Relaxed structures from a DFT study of Ta in place of Hf paired with N in place of O at the 180° domain wall on (010) in polar orthorhombic (Pca21) HfO2

They can include metastable forms and reference structures, such as a clean host or a free molecule. Learned potentials proposed many of the starting structures, and made any amorphous part.

The defect with the wall at one place (Hf71NO143Ta), relaxed in r2SCAN+rVV10:
216
Lattice="5.0433 5.2312 0 -5.0433 5.2312 0 -0.0006 0.0002 45.3435" pbc="T T T"
Hf 0.078 2.528 1.208
Hf -2.444 5.323 1.208
Hf 2.6 5.323 1.209
Hf 0.078 7.759 1.208
O 1.799 1.89 2.231
O -0.722 5.961 2.231
O 4.321 5.961 2.231
O 1.799 7.121 2.231
O -0.796 3.377 2.82
O -3.318 4.473 2.82
O 1.725 4.473 2.82
O -0.796 8.609 2.82
Hf -2.524 2.768 3.877
Hf 2.519 2.768 3.877
Hf -0.002 5.083 3.877
Hf -0.002 10.314 3.877
O -1.248 1.418 4.868
O -3.77 6.432 4.868
O 1.273 6.432 4.868
O -1.249 6.65 4.868
O 1.273 3.824 5.237
O -1.248 4.026 5.237
O 3.795 4.026 5.237
O 1.273 9.055 5.237
Hf 0.01 2.456 6.227
Hf -2.512 5.394 6.227
Hf 2.532 5.394 6.227
Hf 0.01 7.687 6.227
O 1.821 1.918 7.219
O -0.7 5.932 7.219
O 4.343 5.932 7.219
O 1.821 7.15 7.219
O -0.701 3.315 7.917
O -3.223 4.535 7.917
O 1.821 4.535 7.917
O -0.701 8.546 7.917
Hf -2.514 2.779 8.908
Hf 2.529 2.779 8.908
Hf 0.007 5.071 8.908
Hf 0.007 10.302 8.908
O -1.253 1.41 9.899
O -3.775 6.44 9.899
O 1.268 6.44 9.899
O -1.253 6.641 9.899
O 1.269 3.816 10.268
O -1.252 4.034 10.268
O 3.791 4.034 10.268
O 1.269 9.047 10.268
Hf -0.008 2.467 11.258
Hf -2.53 5.383 11.258
Hf 2.514 5.383 11.258
Hf -0.008 7.698 11.258
O 1.719 1.857 12.315
O -0.803 5.993 12.315
O 4.24 5.993 12.315
O 1.719 7.088 12.315
O -0.731 3.344 12.905
O -3.252 4.506 12.905
O 1.791 4.506 12.905
O -0.731 8.575 12.905
Hf -2.454 2.707 13.926
Hf 2.59 2.707 13.926
Hf 0.068 5.142 13.926
Hf 0.068 10.373 13.926
O -1.271 1.468 15.144
O 1.252 3.683 15.143
O -1.27 4.166 15.143
O 3.773 4.166 15.144
O -3.793 6.381 15.144
O 1.251 6.381 15.144
O -1.271 6.699 15.144
O 1.251 8.914 15.143
Hf -0.087 2.707 16.36
Hf -2.609 5.141 16.36
Hf 2.434 5.141 16.36
Hf -0.088 7.939 16.36
O -1.812 3.342 17.381
O -4.333 4.506 17.382
O 0.71 4.506 17.381
O -1.811 8.574 17.382
O 0.781 1.857 17.974
O -1.74 5.991 17.973
O 3.303 5.991 17.974
O 0.781 7.088 17.973
Hf -0.012 0.152 19.029
Hf -0.012 5.383 19.028
Hf -2.533 7.697 19.029
Hf 2.509 7.697 19.028
O 1.233 3.817 20.016
O -1.289 4.032 20.017
O 3.755 4.032 20.018
O 1.232 9.048 20.019
O -1.289 1.407 20.389
O -3.81 6.441 20.391
O 1.233 6.442 20.39
O -1.288 6.639 20.388
Hf -0.029 2.78 21.377
Hf -2.548 5.067 21.378
Hf 2.494 5.07 21.377
Hf -0.028 8.01 21.378
O -1.849 3.308 22.365
O -4.365 4.536 22.37
O 0.672 4.541 22.358
O -1.849 8.543 22.362
O 0.675 1.923 23.073
O -1.841 5.931 23.066
O 3.197 5.93 23.074
O 0.676 7.158 23.077
Hf -0.028 0.167 24.06
Hf -0.021 5.395 24.057
Hf -2.545 7.678 24.056
Hf 2.496 7.684 24.067
O 1.24 3.838 25.023
O -1.299 4.025 25.021
O 3.758 4.007 25.025
O 1.227 9.063 25.063
O -1.29 1.39 25.433
O -3.811 6.44 25.422
O 1.236 6.444 25.425
O -1.288 6.62 25.427
Hf -0.021 2.782 26.404
Hf -2.544 5.074 26.397
Hf 2.503 5.053 26.393
Hf -0.026 7.993 26.404
O -1.88 3.299 27.353
O 0.682 4.545 27.375
O -1.86 8.514 27.354
O 0.629 9.752 27.436
N 0.636 1.867 28.131
O -1.794 5.91 28.087
O 3.237 5.876 28.13
O 0.723 7.144 28.087
Ta 0.034 0.287 29.024
Hf 0.018 5.406 29.083
Hf -2.531 7.667 29.058
Hf 2.54 7.689 29.077
O 1.28 3.846 30.047
O -1.245 3.997 30.033
O 3.812 4.03 30.016
O 1.269 9.127 29.989
O -1.234 1.368 30.433
O 1.282 6.486 30.446
O -1.259 6.618 30.445
O -3.795 6.425 30.469
Hf 0.014 2.791 31.409
Hf -2.502 5.055 31.407
Hf 2.544 5.056 31.389
Hf 0.009 8.045 31.376
O -1.828 3.291 32.369
O -4.333 4.537 32.388
O 0.692 4.547 32.379
O -1.823 8.536 32.373
O 0.697 1.932 33.108
O -1.833 5.916 33.113
O 3.22 5.919 33.102
O 0.684 7.166 33.099
Hf 0.008 0.171 34.085
Hf 0.007 5.409 34.081
Hf -2.511 7.681 34.085
Hf 2.519 7.675 34.081
O 1.267 3.843 35.049
O -1.256 4.007 35.044
O 3.788 4.009 35.049
O 1.266 9.073 35.053
O -1.258 1.393 35.452
O -3.777 6.458 35.454
O 1.266 6.458 35.452
O -1.256 6.626 35.456
Hf 0.006 2.787 36.415
Hf -2.514 5.064 36.417
Hf 2.528 5.065 36.418
Hf 0.007 8.019 36.42
O -1.818 3.312 37.405
O -4.34 4.542 37.407
O 0.702 4.542 37.404
O -1.819 8.544 37.406
O 0.694 1.928 38.118
O -1.827 5.926 38.118
O 3.216 5.926 38.118
O 0.695 7.158 38.118
Hf -0.005 0.167 39.101
Hf -0.005 5.397 39.101
Hf -2.528 7.685 39.101
Hf 2.517 7.686 39.102
O 1.255 3.828 40.089
O -1.267 4.024 40.09
O 3.777 4.024 40.09
O 1.255 9.059 40.09
O -1.268 1.418 40.464
O -3.79 6.436 40.463
O 1.254 6.435 40.463
O -1.268 6.648 40.463
Hf 0.008 2.77 41.45
Hf -2.514 5.083 41.45
Hf 2.529 5.082 41.449
Hf 0.008 8.001 41.449
O -1.723 3.377 42.506
O -4.245 4.475 42.506
O 0.799 4.475 42.506
O -1.723 8.609 42.506
O 0.724 1.893 43.099
O -1.798 5.96 43.099
O 3.245 5.96 43.099
O 0.724 7.124 43.098
Hf -0.075 0.093 44.118
Hf -0.075 5.324 44.118
Hf -2.596 7.759 44.118
Hf 2.447 7.759 44.118
O -1.26 1.551 45.336
O 1.264 3.767 45.336
O -1.258 4.085 45.336
O 3.785 4.085 45.336
O -3.781 6.3 45.336
O 1.262 6.3 45.336
O -1.26 6.783 45.336
O 1.264 8.998 45.336

The defect with the wall at one place (Hf71NO143Ta), relaxed in r2SCAN+rVV10:
216
Lattice="5.0433 5.2312 0 -5.0433 5.2312 0 -0.0006 0.0002 45.3435" pbc="T T T"
O -1.298 1.552 0.007
O 1.213 3.767 0.003
O -1.309 4.085 0.005
O 3.735 4.085 0.006
O -3.82 6.3 0.008
O 1.223 6.301 0.007
O -1.298 6.783 0.005
O 1.213 8.998 0.002
Hf 0.037 2.528 1.228
Hf -2.484 5.326 1.228
Hf 2.558 5.325 1.228
Hf 0.036 7.76 1.227
O 1.761 1.895 2.244
O -0.761 5.961 2.242
O 4.28 5.962 2.245
O 1.758 7.125 2.244
O -0.841 3.381 2.834
O -3.364 4.474 2.833
O 1.681 4.476 2.836
O -0.842 8.612 2.834
Hf -2.569 2.771 3.894
Hf 2.475 2.772 3.898
Hf -0.047 5.086 3.896
Hf -0.05 10.312 3.896
O -1.292 1.417 4.878
O -3.815 6.435 4.874
O 1.23 6.438 4.881
O -1.29 6.651 4.874
O -1.296 4.024 5.25
O 1.225 9.06 5.249
O 1.225 3.833 5.252
O 3.748 4.025 5.257
Hf -0.032 2.455 6.236
Hf -2.557 5.397 6.24
Hf 2.487 5.405 6.247
Hf -0.03 7.686 6.247
O 1.802 1.936 7.205
O -0.733 5.921 7.21
O 4.311 5.928 7.229
O 1.794 7.162 7.232
O -0.736 3.305 7.932
O -3.267 4.532 7.931
O 1.785 4.544 7.94
O -0.746 8.537 7.944
Hf -2.55 2.799 8.947
Hf 2.467 2.787 8.918
Hf -0.06 5.067 8.918
Hf -0.051 10.29 8.925
O -3.834 6.465 9.819
O -1.303 1.373 9.945
O 1.205 6.479 9.886
O -1.302 6.623 9.87
O 1.207 3.877 10.282
O -1.303 4.022 10.266
O 3.733 4.005 10.321
O 1.208 9.087 10.303
Hf 2.443 5.402 11.235
Hf -0.058 7.679 11.239
Hf 0.015 2.454 11.279
Hf -2.58 5.458 11.26
N 1.806 1.938 12.212
O -0.691 5.922 12.235
O 1.797 7.171 12.226
O 4.307 5.875 12.346
O -0.783 3.329 12.941
O -3.337 4.549 12.993
O 1.797 4.582 12.972
O -0.645 8.568 13.014
Hf -2.568 2.776 13.921
Hf 2.49 2.769 13.864
Hf -0.029 5.052 13.93
Ta -0.028 10.291 13.929
O -1.274 1.373 14.867
O -3.862 6.37 14.907
O 1.226 6.448 14.91
O -1.311 6.632 14.912
O 1.246 3.808 15.301
O -1.294 3.993 15.311
O 3.817 4.096 15.263
O 1.219 9.063 15.295
Hf -0.035 2.441 16.269
Hf -2.551 5.383 16.274
Hf 2.482 5.394 16.266
Hf -0.036 7.668 16.263
O 1.791 1.915 17.239
O 1.791 7.155 17.243
O -0.726 5.916 17.253
O 4.295 5.932 17.26
O -0.75 8.543 17.945
O -0.732 3.301 17.968
O -3.26 4.532 17.968
O 1.784 4.535 17.963
Hf 2.477 2.779 18.947
Hf -0.045 10.29 18.95
Hf -2.56 2.776 18.953
Hf -0.041 5.056 18.956
O -1.299 1.388 19.922
O -3.822 6.448 19.913
O 1.224 6.448 19.915
O -1.3 6.621 19.914
O 1.221 3.832 20.317
O -1.303 4.003 20.319
O 3.741 4.002 20.31
O 1.219 9.062 20.316
Hf -0.041 2.442 21.29
Hf -2.565 5.394 21.287
Hf 2.481 5.393 21.288
Hf -0.042 7.673 21.287
O 1.782 1.916 22.271
O -0.74 5.917 22.27
O 4.305 5.917 22.272
O 1.782 7.147 22.272
O -0.735 3.302 22.984
O -3.257 4.532 22.982
O 1.786 4.532 22.983
O -0.737 8.534 22.981
Hf -2.556 2.773 23.971
Hf 2.486 2.773 23.971
Hf -0.035 5.063 23.971
Hf -0.034 10.293 23.971
O -1.293 1.401 24.955
O -3.815 6.435 24.954
O 1.228 6.435 24.954
O -1.293 6.632 24.954
O 1.225 3.811 25.328
O -1.297 4.025 25.328
O 3.747 4.024 25.327
O 1.225 9.042 25.327
Hf -0.049 2.46 26.32
Hf -2.571 5.377 26.319
Hf 2.472 5.377 26.319
Hf -0.049 7.69 26.32
O 1.682 1.853 27.37
O -0.84 5.983 27.37
O 4.204 5.983 27.37
O 1.682 7.084 27.37
O -0.771 3.336 27.964
O -3.293 4.5 27.963
O 1.75 4.5 27.964
O -0.771 8.567 27.964
Hf -2.496 2.702 28.989
Hf 2.547 2.702 28.989
Hf 0.027 5.137 28.988
Hf 0.027 10.368 28.988
O -1.304 1.464 30.199
O 1.208 3.679 30.202
O -1.315 4.162 30.201
O 3.729 4.162 30.201
O -3.825 6.376 30.196
O 1.218 6.376 30.196
O -1.304 6.696 30.199
O 1.208 8.91 30.202
Hf -0.128 2.704 31.423
Hf -2.648 5.139 31.422
Hf 2.395 5.139 31.422
Hf -0.128 7.935 31.423
O -1.847 3.343 32.441
O 3.196 3.343 32.441
O 0.674 4.502 32.44
O 0.674 9.733 32.44
O 0.753 1.852 33.026
O -1.769 5.993 33.026
O 3.274 5.993 33.026
O 0.753 7.083 33.026
Hf -0.044 0.15 34.09
Hf -0.044 5.381 34.09
Hf -2.566 7.695 34.09
Hf 2.477 7.695 34.09
O 1.2 3.814 35.075
O -1.322 4.032 35.075
O 3.721 4.032 35.075
O 1.2 9.045 35.075
O -1.317 1.408 35.444
O -3.839 6.438 35.444
O 1.204 6.438 35.444
O -1.318 6.639 35.444
Hf -0.058 2.777 36.439
Hf -2.579 5.069 36.44
Hf 2.464 5.069 36.44
Hf -0.058 8.009 36.439
O -1.871 3.313 37.426
O 3.173 3.313 37.426
O 0.651 4.534 37.426
O 0.651 9.765 37.426
O 0.654 1.917 38.124
O -1.868 5.931 38.124
O 3.175 5.931 38.124
O 0.654 7.148 38.124
Hf -0.056 0.162 39.12
Hf -0.056 5.393 39.12
Hf -2.578 7.686 39.12
Hf 2.466 7.686 39.12
O 1.202 3.823 40.105
O -1.32 4.025 40.105
O 3.723 4.025 40.105
O 1.202 9.054 40.105
O -1.317 1.417 40.475
O -3.838 6.432 40.475
O 1.205 6.431 40.475
O -1.317 6.648 40.475
Hf -0.042 2.767 41.469
Hf -2.564 5.082 41.469
Hf 2.479 5.082 41.47
Hf -0.043 7.998 41.469
O -1.772 3.375 42.52
O -4.294 4.474 42.52
O 0.749 4.474 42.521
O -1.772 8.606 42.52
O 0.681 1.89 43.112
O -1.841 5.959 43.112
O 3.203 5.959 43.113
O 0.682 7.121 43.112
Hf 2.403 2.528 44.138
Hf -0.118 5.323 44.139
Hf 4.926 5.323 44.139
Hf 2.404 7.759 44.138

The defect with the wall at one place (Hf71NO143Ta), relaxed in r2SCAN+rVV10:
216
Lattice="5.0433 5.2312 0 -5.0433 5.2312 0 -0.0006 0.0002 45.3435" pbc="T T T"
Hf 0.073 2.526 1.21
Hf -2.448 5.321 1.21
Hf 2.595 5.321 1.21
Hf 0.073 7.758 1.21
O 1.795 1.889 2.232
O -0.727 5.959 2.232
O 4.316 5.959 2.232
O 1.795 7.12 2.232
O -0.8 3.376 2.822
O -3.322 4.471 2.822
O 1.721 4.471 2.822
O -0.8 8.607 2.822
Hf -2.529 2.767 3.878
Hf 2.515 2.766 3.878
Hf -0.007 5.081 3.878
Hf -0.007 10.312 3.878
O -1.253 1.417 4.869
O -3.775 6.431 4.869
O 1.268 6.431 4.869
O -1.253 6.648 4.869
O 1.268 3.823 5.238
O -1.254 4.025 5.238
O 3.79 4.025 5.238
O 1.268 9.054 5.238
Hf 0.005 2.455 6.228
Hf -2.516 5.393 6.228
Hf 2.527 5.393 6.228
Hf 0.005 7.686 6.228
O 1.817 1.917 7.22
O -0.705 5.931 7.22
O 4.338 5.931 7.22
O 1.817 7.149 7.22
O -0.706 3.314 7.918
O -3.227 4.534 7.918
O 1.816 4.534 7.918
O -0.706 8.546 7.918
Hf -2.519 2.778 8.909
Hf 2.525 2.778 8.909
Hf 0.003 5.07 8.909
Hf 0.003 10.301 8.909
O -1.257 1.409 9.9
O -3.779 6.439 9.9
O 1.264 6.439 9.9
O -1.258 6.64 9.9
O 1.265 3.815 10.27
O -1.257 4.033 10.27
O 3.787 4.033 10.269
O 1.265 9.046 10.27
Hf -0.012 2.466 11.259
Hf -2.534 5.382 11.259
Hf 2.51 5.382 11.259
Hf -0.012 7.697 11.259
O 1.713 1.855 12.317
O -0.807 5.992 12.316
O 4.236 5.992 12.317
O 1.714 7.087 12.317
O -0.736 3.343 12.906
O -3.256 4.504 12.907
O 1.786 4.505 12.905
O -0.735 8.575 12.905
Hf -2.459 2.707 13.928
Hf 2.586 2.707 13.927
Hf 0.063 5.141 13.928
Hf 0.064 10.372 13.928
O -1.276 1.468 15.145
O 1.248 3.682 15.144
O -1.275 4.165 15.146
O 3.771 4.165 15.146
O -3.798 6.378 15.148
O 1.246 6.38 15.146
O -1.275 6.699 15.142
O 1.246 8.913 15.147
Hf -0.092 2.707 16.361
Hf -2.613 5.139 16.362
Hf 2.432 5.143 16.36
Hf -0.092 7.934 16.362
O -1.812 3.343 17.387
O -4.328 4.499 17.395
O 0.709 4.506 17.379
O -1.813 8.579 17.384
O 0.779 1.855 17.972
O -1.736 5.999 17.964
O 3.299 5.996 17.974
O 0.779 7.091 17.978
Hf -0.022 0.148 19.03
Hf -0.014 5.377 19.026
Hf -2.539 7.696 19.025
Hf 2.502 7.701 19.038
O 1.233 3.815 20.014
O -1.308 4.049 20.011
O 3.751 4.029 20.016
O 1.22 9.04 20.054
O -1.297 1.405 20.395
O -3.817 6.426 20.383
O 1.229 6.429 20.387
O -1.295 6.634 20.387
Hf -0.027 2.776 21.388
Hf -2.552 5.08 21.38
Hf 2.496 5.059 21.375
Hf -0.033 7.984 21.387
O -1.877 3.303 22.339
O -1.858 8.518 22.34
O 0.684 4.54 22.361
O 0.632 9.746 22.423
N 0.645 1.861 23.106
O -1.783 5.916 23.06
O 3.245 5.879 23.105
O 0.733 7.137 23.061
Ta 0.037 0.283 24.005
Hf -2.531 7.668 24.037
Hf 0.019 5.404 24.064
Hf 2.542 7.69 24.057
O 1.281 3.844 25.03
O -1.244 3.999 25.015
O 3.814 4.032 24.998
O 1.27 9.125 24.972
O -1.232 1.369 25.412
O -3.794 6.423 25.449
O 1.283 6.484 25.426
O -1.258 6.619 25.425
Hf 0.014 2.791 26.391
Hf -2.501 5.055 26.389
Hf 2.545 5.056 26.37
Hf 0.009 8.044 26.358
O -1.827 3.29 27.35
O -4.333 4.535 27.369
O 0.693 4.546 27.36
O -1.823 8.535 27.354
O 0.699 1.93 28.089
O -1.832 5.915 28.095
O 3.222 5.918 28.083
O 0.686 7.165 28.08
Hf 0.01 0.171 29.067
Hf 0.009 5.408 29.063
Hf -2.51 7.679 29.067
Hf 2.521 7.674 29.063
O 1.268 3.843 30.028
O -1.255 4.005 30.024
O 3.789 4.007 30.029
O 1.267 9.073 30.033
O -1.256 1.39 30.434
O -3.776 6.459 30.436
O 1.267 6.459 30.434
O -1.254 6.623 30.439
Hf 0.006 2.788 31.396
Hf -2.513 5.061 31.397
Hf 2.528 5.062 31.399
Hf 0.007 8.02 31.401
O -1.827 3.304 32.379
O -4.348 4.546 32.381
O 0.693 4.546 32.379
O -1.827 8.537 32.381
O 0.691 1.931 33.104
O -1.83 5.92 33.104
O 3.213 5.92 33.104
O 0.693 7.16 33.104
Hf 0.003 0.172 34.084
Hf 0.002 5.402 34.084
Hf -2.52 7.678 34.084
Hf 2.525 7.679 34.084
O 1.262 3.841 35.051
O -1.26 4.009 35.051
O 3.783 4.009 35.051
O 1.262 9.072 35.051
O -1.26 1.394 35.454
O -3.782 6.456 35.454
O 1.261 6.456 35.454
O -1.26 6.625 35.453
Hf 0.002 2.785 36.42
Hf -2.52 5.064 36.419
Hf 2.524 5.064 36.419
Hf 0.002 8.017 36.419
O -1.823 3.31 37.407
O -4.345 4.539 37.407
O 0.699 4.539 37.407
O -1.823 8.541 37.407
O 0.691 1.925 38.119
O -1.831 5.924 38.119
O 3.212 5.924 38.119
O 0.69 7.156 38.119
Hf -0.01 0.165 39.103
Hf -0.01 5.396 39.103
Hf -2.531 7.684 39.102
Hf 2.512 7.684 39.102
O 1.251 3.826 40.091
O -1.271 4.023 40.091
O 3.772 4.023 40.091
O 1.251 9.057 40.091
O -1.272 1.416 40.464
O -3.794 6.433 40.464
O 1.249 6.433 40.464
O -1.272 6.647 40.464
Hf 0.003 2.768 41.451
Hf -2.518 5.081 41.451
Hf 2.525 5.08 41.451
Hf 0.003 7.999 41.451
O -1.727 3.375 42.508
O -4.248 4.473 42.508
O 0.795 4.473 42.508
O -1.727 8.607 42.508
O 0.72 1.89 43.099
O -1.802 5.958 43.099
O 3.241 5.958 43.099
O 0.72 7.121 43.099
Hf -0.079 0.091 44.12
Hf -0.079 5.322 44.12
Hf -2.601 7.757 44.12
Hf 2.442 7.757 44.12
O -1.264 1.55 45.337
O 1.259 3.765 45.337
O -1.263 4.083 45.337
O 3.781 4.083 45.337
O -3.786 6.299 45.337
O 1.257 6.299 45.337
O -1.264 6.781 45.337
O 1.259 8.996 45.337

The defect with the wall at one place (Hf71NO143Ta), relaxed in r2SCAN+rVV10:
216
Lattice="5.0433 5.2312 0 -5.0433 5.2312 0 -0.0006 0.0002 45.3435" pbc="T T T"
Hf 0.075 2.526 1.212
Hf -2.448 5.322 1.211
Hf 2.595 5.322 1.211
Hf 0.075 7.758 1.212
O 1.796 1.888 2.232
O -0.726 5.958 2.232
O 4.318 5.958 2.232
O 1.796 7.119 2.232
O -0.802 3.375 2.823
O -3.324 4.471 2.822
O 1.719 4.471 2.822
O -0.802 8.606 2.823
Hf -2.532 2.767 3.881
Hf 2.511 2.767 3.881
Hf -0.01 5.08 3.88
Hf -0.01 10.311 3.881
O -1.257 1.415 4.868
O -3.778 6.431 4.868
O 1.265 6.431 4.868
O -1.257 6.646 4.868
O 1.264 3.824 5.24
O -1.258 4.022 5.24
O 3.785 4.022 5.24
O 1.263 9.055 5.24
Hf 0.001 2.452 6.23
Hf -2.52 5.394 6.23
Hf 2.523 5.394 6.23
Hf 0.001 7.683 6.23
O 1.821 1.922 7.214
O -0.7 5.923 7.214
O 4.343 5.923 7.214
O 1.821 7.154 7.214
O -0.709 3.309 7.924
O -3.231 4.537 7.924
O 1.813 4.537 7.924
O -0.709 8.54 7.924
Hf -2.533 2.783 8.913
Hf 2.51 2.783 8.913
Hf -0.012 5.062 8.913
Hf -0.012 10.294 8.913
O -1.271 1.393 9.882
O -3.793 6.452 9.882
O 1.251 6.452 9.881
O -1.271 6.624 9.881
O 1.25 3.836 10.28
O -1.272 4.009 10.281
O 3.772 4.009 10.281
O 1.25 9.067 10.281
Hf -0.014 2.447 11.25
Hf -2.536 5.397 11.251
Hf 2.507 5.397 11.251
Hf -0.014 7.678 11.251
O 1.808 1.921 12.237
O -0.713 5.923 12.237
O 4.329 5.924 12.238
O 1.808 7.152 12.237
O -0.711 3.307 12.948
O -3.232 4.538 12.949
O 1.811 4.538 12.948
O -0.71 8.537 12.949
Hf -2.533 2.778 13.933
Hf 2.51 2.777 13.935
Hf -0.012 5.064 13.934
Hf -0.012 10.296 13.934
O -1.273 1.405 14.921
O -3.796 6.439 14.921
O 1.248 6.44 14.922
O -1.274 6.632 14.919
O 1.247 3.814 15.292
O -1.273 4.026 15.298
O 3.77 4.027 15.295
O 1.248 9.045 15.295
Hf -0.03 2.463 16.285
Hf -2.553 5.378 16.283
Hf 2.493 5.383 16.282
Hf -0.025 7.69 16.281
O 1.704 1.853 17.33
O -0.819 5.981 17.33
O 4.226 5.983 17.333
O 1.706 7.088 17.343
O -0.748 3.327 17.944
O -3.274 4.497 17.935
O 1.768 4.5 17.922
O -0.748 8.565 17.928
Hf 2.565 2.712 18.942
Hf 0.038 5.136 18.949
Hf 0.045 10.363 18.945
Hf -2.48 2.711 18.971
O -3.815 6.374 20.142
O -1.301 1.465 20.187
O 1.237 3.692 20.164
O -1.315 4.191 20.167
O 3.757 4.162 20.165
O 1.224 6.374 20.163
O -1.299 6.698 20.15
O 1.222 8.916 20.204
Hf -0.084 2.704 21.39
Hf 2.428 5.14 21.382
Hf -2.648 5.165 21.398
Hf -0.11 7.888 21.384
O -1.828 3.34 22.39
O 0.728 4.479 22.413
O -1.822 8.557 22.372
O 0.667 9.666 22.48
O -1.634 5.997 22.944
N 0.796 1.75 22.988
O 3.351 5.93 23.035
O 0.868 7.047 22.955
Ta 0.063 0.25 23.986
Hf 0.039 5.388 24.049
Hf -2.52 7.681 24.01
Hf 2.551 7.705 24.045
O 1.289 3.815 25.038
O -1.24 4.029 25.023
O 3.825 4.067 25.003
O 1.272 9.099 24.985
O -1.223 1.397 25.377
O -3.799 6.406 25.421
O 1.282 6.471 25.404
O -1.261 6.638 25.393
Hf 0.017 2.789 26.391
Hf -2.499 5.065 26.388
Hf 2.55 5.067 26.366
Hf 0.007 8.039 26.36
O -1.813 3.301 27.354
O -4.319 4.533 27.373
O 0.71 4.547 27.363
O -1.81 8.544 27.355
O 0.722 1.926 28.077
O -1.81 5.927 28.082
O 3.244 5.931 28.067
O 0.705 7.163 28.071
Hf 0.02 0.173 29.063
Hf 0.02 5.409 29.059
Hf -2.499 7.685 29.064
Hf 2.531 7.68 29.06
O 1.276 3.843 30.028
O -1.247 4.011 30.022
O 3.797 4.013 30.026
O 1.275 9.074 30.032
O -1.248 1.395 30.428
O -3.767 6.461 30.431
O 1.276 6.461 30.429
O -1.246 6.628 30.434
Hf 0.013 2.791 31.395
Hf -2.506 5.065 31.396
Hf 2.536 5.066 31.398
Hf 0.014 8.022 31.4
O -1.819 3.308 32.378
O -4.34 4.549 32.379
O 0.702 4.549 32.377
O -1.819 8.54 32.379
O 0.7 1.933 33.1
O -1.821 5.924 33.101
O 3.222 5.925 33.101
O 0.702 7.162 33.101
Hf 0.01 0.174 34.083
Hf 0.009 5.405 34.083
Hf -2.513 7.682 34.082
Hf 2.532 7.683 34.083
O 1.267 3.844 35.049
O -1.254 4.012 35.049
O 3.789 4.013 35.049
O 1.267 9.075 35.049
O -1.254 1.397 35.452
O -3.775 6.459 35.451
O 1.268 6.459 35.451
O -1.254 6.628 35.451
Hf 0.008 2.789 36.419
Hf -2.514 5.067 36.419
Hf 2.53 5.067 36.419
Hf 0.008 8.02 36.419
O -1.817 3.313 37.406
O -4.339 4.542 37.406
O 0.704 4.542 37.406
O -1.818 8.544 37.406
O 0.696 1.927 38.118
O -1.826 5.928 38.118
O 3.217 5.928 38.118
O 0.696 7.159 38.118
Hf -0.005 0.167 39.102
Hf -0.005 5.399 39.102
Hf -2.527 7.688 39.102
Hf 2.516 7.687 39.102
O 1.254 3.829 40.09
O -1.268 4.026 40.09
O 3.775 4.026 40.09
O 1.254 9.06 40.09
O -1.268 1.419 40.463
O -3.79 6.436 40.463
O 1.253 6.436 40.463
O -1.268 6.65 40.463
Hf 0.006 2.771 41.452
Hf -2.515 5.083 41.451
Hf 2.528 5.083 41.451
Hf 0.006 8.002 41.452
O -1.724 3.378 42.508
O -4.245 4.476 42.508
O 0.798 4.476 42.508
O -1.724 8.61 42.508
O 0.723 1.893 43.099
O -1.799 5.962 43.099
O 3.244 5.962 43.099
O 0.722 7.124 43.099
Hf -0.077 0.093 44.12
Hf -0.078 5.324 44.12
Hf -2.598 7.76 44.121
Hf 2.445 7.76 44.121
O -1.262 1.551 45.338
O 1.259 3.766 45.338
O -1.264 4.085 45.335
O 3.78 4.085 45.335
O -3.783 6.3 45.337
O 1.26 6.3 45.337
O -1.262 6.782 45.338
O 1.259 8.997 45.338
